Relaxed structures: R-3m Ba3P2O8(0001) on P63/mmc MoSe2(0001)

1 cell of Ba3P2O8(0001) on 3 of MoSe2(0001), with [1-210] along [1-100]; the film is strained by +2.8% and +2.8% in the plane and −1.6% along its normal. The learned potential PET-MAD placed the film on the substrate, for up to three pairs of terminations. DFT then relaxed up to 6 Å on each side of the interface, with the rest of the substrate held and the rest of the film rigid, and the same atoms of each slab alone.

The strained slab of R-3m Ba3P2O8(0001) alone (9 Ba, 24 O and 6 P atoms), relaxed in r2SCAN+rVV10:
39
Lattice="0 5.733 0 -4.9649 -2.8665 0 0 0 32" pbc="T T F"
Ba -3.296 3.806 6.691
O -0.907 -0.319 7.082
O -3.098 0.934 7.084
O -0.917 2.205 7.082
P -1.64 0.94 7.612
Ba -4.952 0.94 9.089
O -3.294 3.807 9.142
O -1.639 0.94 9.155
P -3.295 3.807 10.687
O -4.031 -0.656 11.187
O -4.028 2.534 11.187
O -1.827 3.809 11.188
Ba -1.641 0.941 11.72
Ba -4.949 0.94 13.412
O -4.761 -1.944 13.949
O -2.577 -0.651 13.949
O -2.549 2.543 13.95
P -3.295 3.805 14.466
O -4.953 0.938 15.989
Ba -1.641 0.938 15.995
O -3.295 3.804 16.003
P -4.951 0.938 17.525
O -3.486 0.954 18.041
O -0.704 2.526 18.041
O -0.731 5.066 18.042
Ba -3.296 3.807 18.579
Ba -1.639 0.94 20.272
O -4.204 -0.323 20.809
O -4.232 2.216 20.808
O -1.451 3.789 20.809
P -4.95 0.938 21.313
O -1.634 0.941 22.824
O -4.949 0.936 22.856
Ba -3.3 3.805 22.905
P -1.639 0.938 24.368
O -2.357 -0.332 24.89
O -0.183 0.953 24.902
O -2.383 2.192 24.893
Ba -4.948 0.942 25.312
